Relaxed structures: amorphous Ga45Sn35Zn20 oxide

A learned potential made each cell by melting and quenching, and DFT then relaxed it at 0 K.

A cell of the glass, with its volume free (Ga18O63Sn14Zn8), relaxed in r2SCAN+rVV10:
103
Lattice="10.6659 0 0 0 10.6659 0 0 0 10.6659" pbc="T T T"
Sn 6.999 6.075 0.163
Sn 0.433 1.601 0.324
O 0.698 5.765 0.529
Zn 1.247 7.688 0.546
Ga 3.613 0.31 0.596
Ga 8.284 3.131 0.637
Ga 4.164 7.904 0.619
O 2.8 9.171 0.564
O 4.039 2.226 0.745
O 8.826 7.248 0.703
O 6.052 7.848 0.703
Sn 6.969 9.721 0.774
Sn 2.282 4.669 0.936
Ga 9.708 5.542 1.185
O 3.065 6.53 1.195
O 6.875 2.244 1.284
Ga 5.414 3.494 1.377
O 1.557 2.866 1.628
O 9.621 3.748 1.803
O 8.681 9.806 1.943
O 6.781 5.048 2.031
O 2.843 0.431 2.302
O 10.344 1.201 2.251
O 3.77 4.285 2.304
O 0.734 8.354 2.336
Ga 9.094 8.077 2.491
O 6.016 10.148 2.468
Ga 3.187 2.263 2.587
O 4.042 8.357 2.675
Ga 2.374 9.314 2.663
Zn 6.671 1.273 2.927
O 9.594 6.256 3.018
Zn 3.728 6.214 3.098
O 5.125 2.396 3.163
O 7.408 7.541 3.172
Sn 10.42 2.995 3.439
Ga 9.436 0.088 3.553
Sn 7.688 5.573 3.836
Sn 5.738 8.616 3.772
O 1.231 4.199 3.856
Zn 0.49 7.273 4.039
O 5.279 6.675 4.203
O 7.841 0.8 4.327
O 2.375 6.645 4.435
O 9.688 9.009 4.371
O 8.835 3.889 4.454
O 2.155 9.546 4.513
O 3.007 2.042 4.617
O 10.507 1.409 4.71
O 6.295 4.363 4.93
Sn 4.778 2.998 5.014
O 4.771 10.35 5.089
Ga 2.964 0.304 5.305
O 6.955 8.921 5.389
O 3.78 4.61 5.592
Sn 1.768 5.024 5.59
Zn 2.813 8.101 5.661
O 0.18 6.338 5.762
O 7.536 6.341 5.922
Sn 6.612 0.139 5.956
Zn 7.865 3.248 6.006
Sn 5.462 5.936 6.041
Ga 8.736 8.811 5.979
O 6.138 2.069 6.168
Ga 0.431 1.774 6.39
O 4.467 7.627 6.611
O 1.057 3.51 6.748
O 1.832 0.676 6.85
O 8.505 10.549 6.839
O 1.556 8.655 7.071
O 9.622 2.271 7.495
O 2.192 5.927 7.515
O 9.263 7.862 7.455
O 7.581 4.145 7.701
Ga 8.214 5.921 7.677
Sn 0.493 7.06 7.655
O 5.147 5.114 7.837
O 6.013 10.014 7.771
Ga 4.733 8.681 8.088
O 9.989 5.468 8.248
Ga 10.586 3.743 8.281
O 4.52 2.34 8.433
Sn 1.63 10.033 8.547
O 3.612 10.104 8.462
Ga 6.051 3.538 8.636
Sn 8.708 0.784 8.69
Ga 3.647 5.811 8.665
Ga 5.326 0.72 8.849
O 6.944 1.745 8.893
O 7.378 6.896 9.025
O 10.597 0.186 9.16
Zn 2.92 2.638 9.419
O 4.217 7.433 9.392
O 0.537 8.158 9.441
Zn 9.044 8.168 9.523
O 0.911 3.108 9.676
O 3.14 4.538 9.848
O 8.06 9.827 9.8
O 2.145 0.819 10.143
O 9.209 1.858 10.383
O 5.856 4.396 10.366
O 8.543 4.773 10.506
O 5.29 10.494 10.522

A cell of the glass, with its volume free (Ga18O63Sn14Zn8), relaxed in r2SCAN+rVV10:
103
Lattice="10.7003 0 0 0 10.7003 0 0 0 10.7003" pbc="T T T"
Sn 0.682 2.21 0.076
Ga 10.097 7.241 0.2
Ga 7.183 7.958 0.214
O 2.27 8.872 0.167
Zn 8.952 10.51 0.232
O 7.01 9.803 0.271
O 2.616 2.776 0.389
O 0.107 0.422 0.659
Ga 8.065 3.121 0.781
Ga 5.35 5.498 0.892
O 8.526 7.022 1.226
O 6.928 4.584 1.324
O 5.882 7.214 1.326
Sn 5.595 0.289 1.439
O 7.6 1.445 1.541
O 3.159 6.969 1.494
O 0.387 7.776 1.659
O 4.949 2.137 1.827
Ga 3.279 3.172 2.038
O 0.629 2.403 2.14
Sn 2.144 8.692 2.148
O 9.105 4.017 2.196
O 3.793 10.075 2.227
O 4.472 4.687 2.345
O 9.227 10.046 2.419
Ga 0.038 0.607 2.549
O 1.988 4.608 2.712
Sn 8.053 5.699 2.81
Zn 6.035 3.311 2.925
Zn 9.695 8.199 3.003
Zn 6.142 8.19 3.055
O 6.342 10.131 3.065
Sn 0.114 4.037 3.216
Sn 3.306 6.079 3.339
O 1.48 10.318 3.347
Sn 7.972 0.548 3.558
O 10.021 5.955 3.646
Ga 3.248 0.347 3.728
O 3.122 2.188 3.657
O 7.838 7.568 3.808
O 1.985 7.574 3.891
O 4.647 7.514 4.019
O 9.844 1.235 4.104
O 6.746 4.8 4.095
O 6.886 2.085 4.254
O 10.201 8.476 4.896
O 0.875 3.6 5.004
O 3.513 4.935 5.036
Ga 2.647 3.304 5.074
O 9.145 4.084 5.122
O 4.202 10.457 5.22
Zn 10.427 10.389 5.323
O 8.024 10.226 5.355
Ga 9.762 5.789 5.523
Ga 4.492 8.588 5.547
Sn 7.307 3.53 5.646
Ga 1.282 7.894 5.636
Ga 8.319 8.372 5.677
Zn 10.235 2.781 6.156
O 2.885 1.951 6.29
O 5.505 3.11 6.43
O 0.573 6.31 6.449
O 8.438 6.681 6.417
O 3.11 7.57 6.362
O 5.965 8.388 6.623
O 10.66 1.022 6.738
Ga 3.498 5.791 6.682
O 1.135 9.438 6.697
Sn 4.749 1.262 6.824
O 8.297 2.118 6.823
Ga 8.16 0.249 7.22
O 9.027 9.24 7.385
O 5.132 5.741 7.513
O 6.296 0.356 7.633
Sn 1.698 0.941 7.581
O 7.529 4.418 7.689
O 2.475 4.66 7.695
O 10.151 3.966 7.78
O 3.512 10.672 7.792
Ga 5.538 7.461 8.14
Zn 8.303 6.161 8.28
Sn 0.686 5.434 8.395
Sn 0.044 9.036 8.43
Sn 5.748 4.006 8.502
O 4.337 2.596 8.617
Ga 8.759 2.839 8.611
O 1.473 2.467 8.918
O 1.214 7.432 8.913
O 8.625 0.823 9.055
O 1.339 10.444 9.146
O 6.938 7.125 9.288
O 4.085 7.933 9.27
Ga 2.987 3.71 9.436
Zn 6.606 0.837 9.5
O 9.781 6.005 9.543
Sn 3.371 9.828 9.57
O 7.047 2.87 9.739
O 4.641 4.85 10.035
O 9.578 8.801 10.05
O 1.891 5.256 10.108
O 4.78 0.299 10.304
Ga 2.63 7.003 10.304
O 9.608 3.068 10.365

A cell of the glass, with its volume free (Ga18O63Sn14Zn8), relaxed in r2SCAN+rVV10:
103
Lattice="10.7748 0 0 0 10.7748 0 0 0 10.7748" pbc="T T T"
Sn 4.764 7.745 0.148
O 7.315 4.854 0.17
O 0.642 10.088 0.176
Ga 3.641 0.423 0.277
Sn 9.284 4.048 0.287
Sn 7.748 0.715 0.377
O 2.236 1.679 0.454
O 2.794 7.185 0.564
O 5.007 3.114 0.694
O 0.305 7.35 0.712
O 10.745 2.691 0.925
Sn 9.86 8.914 0.882
Ga 4.093 4.757 0.955
O 8.136 2.523 1.148
O 2.252 4.652 1.288
O 9.066 10.582 1.648
Ga 1.649 2.917 1.753
O 5.434 8.29 1.859
O 4.184 0.486 1.985
O 8.965 4.934 2.125
Ga 7.049 5.052 2.148
Sn 1.458 6.692 2.2
O 6.65 0.497 2.272
O 5.22 5.455 2.262
O 9.094 8.118 2.525
Sn 5.448 2.123 2.593
Ga 5.307 9.87 2.718
Zn 8.802 2.755 2.904
O 3.913 3.343 3.172
O 1.495 8.525 3.213
O 6.871 3.438 3.272
O 3.082 6.523 3.258
O 1.646 2.093 3.375
Ga 9.256 6.449 3.444
O 0.263 5.749 3.477
Zn 8.409 9.88 3.465
O 7.342 6.264 3.626
Sn 4.291 5.155 4.114
O 6.649 9.044 4.226
Ga 3.215 8.125 4.282
O 4.217 9.696 4.316
Zn 0.166 1.207 4.395
O 9.875 2.76 4.363
O 4.966 1.429 4.494
Ga 0.381 8.603 4.721
O 10.205 10.201 4.669
Sn 3.08 2.28 4.821
Ga 6.381 7.318 4.773
Zn 10.72 4.399 4.954
O 4.628 6.963 5.038
O 9.681 7.55 5.004
O 7.775 0.287 5.074
O 2.58 4.437 5.082
Zn 7.461 3.949 5.202
O 8.935 5.132 5.421
O 1.788 0.971 5.642
O 5.431 4.309 5.585
Sn 5.883 10.552 5.564
O 1.926 8.004 5.691
Ga 9.049 10.343 6.308
Ga 8.72 6.719 6.388
O 6.796 6.613 6.569
O 7.332 2.771 6.752
O 9.984 1.201 6.905
O 3.481 2.846 6.901
Ga 5.467 2.887 6.917
O 0.622 4.444 6.893
O 5.17 1.015 6.978
Sn 2.589 4.648 7.099
O 8.482 8.551 7.122
O 0.056 9.463 7.238
Sn 1.052 0.411 7.371
Ga 2.42 8.117 7.437
O 5.539 9.321 7.359
O 3.559 6.501 7.524
O 7.779 0.065 7.723
O 2.735 9.941 7.739
O 9.658 6.436 7.943
Sn 5.494 6.135 8.054
Sn 8.461 1.875 8.171
Ga 4.426 10.617 8.234
Ga 10.336 4.787 8.348
O 5.585 4.172 8.414
Ga 10.237 8.133 8.42
Sn 7.276 9.162 8.67
O 1.304 7.604 8.843
O 1.162 1.587 8.909
O 9.049 3.627 8.967
O 2.533 4.415 9.075
O 6.125 7.575 9.299
Zn 2.808 2.56 9.372
O 4.172 1.181 9.47
O 6.934 1.963 9.613
O 9.074 8.632 9.79
O 9.364 0.932 9.854
Ga 6.248 3.577 10.107
O 10.748 5.082 10.128
Zn 1.743 5.866 10.149
O 4.708 5.808 10.294
O 3.772 9.439 10.251
O 6.643 10.012 10.366
Zn 1.875 8.722 10.464
Ga 0.334 1.146 10.571

A cell of the glass, with its volume free (Ga18O63Sn14Zn8), relaxed in r2SCAN+rVV10:
103
Lattice="10.725 0 0 0 10.725 0 0 0 10.725" pbc="T T T"
O 6.497 6.523 0.253
Ga 10.087 7.048 0.325
Ga 2.249 2.207 0.411
O 0.88 0.861 0.451
O 2.938 7.141 0.531
Ga 5.647 8.088 0.621
O 6.883 9.48 0.729
O 7.096 4.033 0.844
Zn 2.661 5.296 1.034
Ga 10.389 4.21 1.124
O 4.484 4.483 1.11
O 0.483 5.87 1.233
O 5.299 0.546 1.51
O 8.652 1.934 1.572
Ga 7.637 5.739 1.622
O 2.686 9.844 1.58
O 8.818 7.252 1.698
O 9.393 9.971 1.683
O 0.643 2.939 1.981
Sn 10.4 0.976 2.075
O 3.129 2.082 2.068
O 4.829 8.222 2.317
Sn 2.757 7.986 2.401
Ga 3.732 0.378 2.467
O 9.021 4.65 2.474
Zn 6.699 10.288 2.493
Ga 8.038 3.029 2.944
Ga 5.013 4.277 2.884
O 0.745 8.024 2.872
O 6.321 5.72 3.047
O 2.961 6.082 2.981
Ga 8.974 8.589 3.055
Zn 10.608 6.08 3.227
O 1.033 0.871 3.532
Sn 1.9 2.757 3.541
O 6.249 2.98 3.51
Ga 5.882 7.41 3.638
O 7.2 8.655 3.556
O 7.367 0.623 3.922
O 3.646 3.749 4.124
O 4.341 0.277 4.205
O 9.397 2.426 4.167
O 0.777 4.532 4.232
O 9.758 9.908 4.287
O 9.568 7.288 4.413
O 2.714 8.924 4.365
Zn 2.486 5.772 4.786
Sn 0.664 8.717 4.8
Sn 5.811 1.449 4.941
O 5.006 7.513 5.232
Sn 8.877 0.704 5.272
O 1.874 2.488 5.534
Sn 10.336 3.638 5.645
O 1.289 7.035 5.714
Zn 8.509 6.619 5.828
Sn 4.084 9.349 5.813
O 8.65 4.656 6.005
O 7.399 2.007 6.069
Ga 3.434 3.45 6.211
O 5.852 4.713 6.184
O 5.87 10.255 6.206
O 0.744 9.849 6.42
O 10.3 1.746 6.456
O 4.837 2.303 6.459
O 3.271 5.258 6.502
Sn 1.509 0.984 6.933
O 3.245 0.012 7.013
Sn 5.025 6.315 6.984
O 8.579 10.593 7.134
Sn 7.197 3.681 7.156
O 0.435 4.53 7.224
O 7.119 6.805 7.233
Ga 0.67 6.365 7.292
O 9.871 7.491 7.419
O 3.954 8.014 7.441
Ga 6.825 10.297 7.785
O 2.597 2.586 7.899
Zn 4.193 1.381 8.157
Zn 0.194 9.205 8.24
Ga 9.474 1.158 8.257
O 8.635 2.815 8.271
O 0.444 0.514 8.601
Zn 1.632 4.163 8.739
Sn 8.323 7.346 8.734
O 1.668 6.28 8.82
O 5.843 0.688 8.931
O 4.64 5.997 9.039
O 7.381 9.038 9.014
O 6.449 3.763 9.111
Sn 3.2 7.533 9.303
O 1.798 8.988 9.358
O 8.532 0.803 9.882
O 9.024 5.977 9.934
O 9.793 8.592 9.984
O 4.567 8.951 10.125
O 3.351 0.885 10.161
Sn 8.117 2.839 10.286
O 9.989 3.435 10.314
Ga 5.601 4.913 10.383
Ga 5.117 0.006 10.488
O 2.089 3.884 10.543
Ga 2.037 10.283 10.565
Ga 8.516 9.844 10.684

A cell of the glass, with its volume free (Ga18O63Sn14Zn8), relaxed in r2SCAN+rVV10:
103
Lattice="10.673 0 0 0 10.673 0 0 0 10.673" pbc="T T T"
O 6.18 5.152 0.009
Ga 3.207 3.477 0.425
Zn 0.297 5.678 0.392
O 6.641 0.486 0.482
Sn 1.124 1.345 0.51
Ga 6.4 3.334 0.479
O 9.17 4.697 0.489
O 10.081 2.315 0.551
Zn 2.872 9.189 0.629
O 4.781 2.583 0.801
O 4.849 9.38 0.889
O 3.552 5.222 0.998
Ga 4.853 0.726 1.207
O 2.955 0.466 1.303
O 10.076 8.677 1.518
O 7.87 6.765 1.622
O 1.971 2.867 1.825
Zn 9.118 3.281 1.951
O 1.164 5.644 2.051
Zn 7.551 0.285 2.193
O 0.601 0.404 2.224
O 6.991 3.873 2.216
O 5.111 6.82 2.248
O 2.304 8.213 2.259
Ga 5.584 8.609 2.43
Ga 6.596 5.72 2.496
Sn 2.989 6.324 2.62
O 7.318 9.15 2.743
Ga 8.789 8.029 2.771
Ga 0.82 9.257 2.823
O 5.768 1.126 2.858
O 8.474 1.706 3.079
Ga 1.006 4.004 3.077
Ga 2.148 1.2 3.262
O 9.875 4.378 3.324
O 4.682 9.454 3.785
Zn 10.083 0.922 3.932
Sn 6.822 2.722 3.965
O 9.998 9.552 3.988
O 0.827 2.354 4.119
O 3.607 1.819 4.184
O 2.427 4.703 4.161
O 1.954 10.15 4.152
O 7.12 5.864 4.269
O 9.357 7.123 4.295
O 3.66 6.905 4.449
Ga 4.964 0.498 4.53
O 5.296 3.971 4.504
Ga 8.977 5.285 4.666
Sn 3.182 8.833 5.024
O 1.242 7.618 5.102
O 6.607 1.137 5.244
Ga 3.562 3.424 5.227
O 8.127 3.568 5.265
Sn 10.131 8.475 5.724
Sn 5.767 5.666 5.785
Zn 0.085 3.032 5.861
O 9.981 1.093 5.995
Sn 2.259 6.016 5.974
O 4.133 10.375 6.05
Ga 8.158 0.657 6.144
O 10.129 4.969 6.149
O 8.339 9.514 6.214
O 3.965 5.092 6.428
O 6.217 7.43 6.484
O 1.771 3.935 6.619
O 4.214 2.448 6.695
O 3.315 7.856 6.766
Zn 7.94 3.519 7.22
O 9.197 7.353 7.196
O 6.292 4.502 7.384
O 0.564 9.39 7.353
O 1.925 1.354 7.499
Sn 3.826 0.717 7.722
O 7.847 1.614 7.654
O 1.362 6.595 7.744
Sn 7.451 8.406 7.683
Ga 0.257 0.58 7.767
Ga 4.933 3.471 8.031
Sn 10.228 5.815 8.001
O 10.378 2.426 8.276
Ga 1.513 3.164 8.323
O 6.128 9.885 8.291
Sn 2.312 8.307 8.405
O 8.61 4.791 8.639
O 5.219 1.707 8.877
O 3.371 9.938 9.026
O 8.584 9.732 9.177
Sn 7.086 0.762 9.255
O 3.875 4.297 9.287
O 0.557 4.587 9.363
O 6.881 7.464 9.401
O 3.894 7.413 9.58
Zn 5.257 8.815 9.69
O 0.387 0.107 9.751
Ga 9.501 3.337 9.757
O 2.245 2.416 9.897
O 9.805 6.98 9.857
O 7.656 2.653 10.022
Ga 4.484 5.819 10.134
O 1.413 8.318 10.2
Sn 10.169 9.003 10.185
Sn 7.97 6.092 10.332

A cell of the glass, with its volume free (Ga18O63Sn14Zn8), relaxed in r2SCAN+rVV10:
103
Lattice="10.6841 0 0 0 10.6841 0 0 0 10.6841" pbc="T T T"
Ga 6.335 2.643 0.272
O 2.946 8.493 0.278
Ga 1.765 10.075 0.305
Sn 10.284 2.413 0.431
O 8.217 2.884 0.399
O 1.163 6.661 0.399
O 5.545 6.772 0.397
Zn 3.125 2.084 0.638
O 10.676 0.463 0.737
O 10.657 4.408 0.72
O 8.913 8.054 0.89
O 5.622 0.961 1.063
Sn 9.987 6.357 1.192
O 3.132 4.006 1.251
Zn 4.667 5.32 1.525
O 5.829 3.734 1.756
O 8.189 10.373 1.8
Ga 2.044 7.702 1.885
Zn 8.042 3.7 2.223
O 1.858 9.609 2.225
O 2.58 1.602 2.484
O 9.873 2.528 2.461
O 3.534 6.68 2.533
O 8.955 5.413 2.625
Zn 7.939 8.556 2.585
Ga 6.139 0.167 2.675
O 0.377 7.269 2.675
O 4.653 9.463 2.731
Ga 8.923 1.006 2.962
Ga 2.634 3.337 3.028
O 6.542 7.097 2.972
O 7.208 1.782 3.082
Ga 4.886 7.727 3.393
O 1.388 4.459 3.59
Sn 3.047 10.619 3.56
Sn 5.691 2.993 3.801
Zn 10.217 4.203 3.84
O 4.857 1.053 3.997
O 4.028 4.045 4.001
O 7.246 4.291 3.996
Ga 7.823 6.185 4.028
O 8.806 7.824 4.146
O 6.936 9.922 4.155
Zn 2.645 5.788 4.313
O 9.771 0.327 4.403
Ga 0.009 7.523 4.543
O 1.933 7.69 4.6
O 4.544 7.012 5.148
O 1.905 0.755 5.155
O 9.352 3.005 5.248
O 10.292 5.761 5.179
Zn 8.652 9.618 5.38
O 3.818 9.672 5.351
Sn 0.051 1.512 5.719
O 6.195 2.725 5.742
Sn 5.78 10.439 5.715
Ga 7.803 3.823 5.908
O 7.52 5.801 5.882
O 10.314 8.759 5.94
Ga 3.035 7.923 6.061
O 2.286 5.77 6.361
O 6.299 8.642 6.59
O 0.869 3.129 6.676
Sn 5.94 6.691 6.705
Ga 2.852 0.126 6.761
O 7.503 0.137 6.775
Sn 0.325 5.161 6.921
O 4.646 0.797 7.036
O 5.263 4.805 7.228
O 10.06 0.376 7.251
O 2.225 9.046 7.332
Sn 5.425 2.67 7.619
O 7.585 2.784 7.739
O 9.137 4.922 7.782
O 4.152 7.188 7.793
Sn 0.229 9.053 7.801
Sn 3.392 5.145 7.881
O 1.778 0.82 8.024
O 0.109 6.945 7.975
Ga 8.571 1.148 8.076
O 3.491 3.146 8.082
Zn 7.134 9.306 8.286
Ga 1.627 2.573 8.366
Ga 8.991 6.738 8.509
O 7.012 6.856 8.484
O 1.423 4.623 8.627
O 8.972 8.645 8.682
O 9.807 2.469 9.11
Ga 8.43 3.819 9.184
O 5.547 1.811 9.44
O 5.461 9.266 9.462
O 7.99 0.195 9.58
O 6.552 4.201 9.711
O 3.499 5.691 9.832
Sn 4.248 7.674 9.799
O 0.475 9.339 9.811
Ga 6.833 5.959 10.116
Ga 4.98 0.179 10.175
O 8.718 5.793 10.227
O 1.534 2.689 10.301
O 3.182 0.432 10.443
Sn 1.782 4.818 10.628
Sn 9.282 9.797 10.661
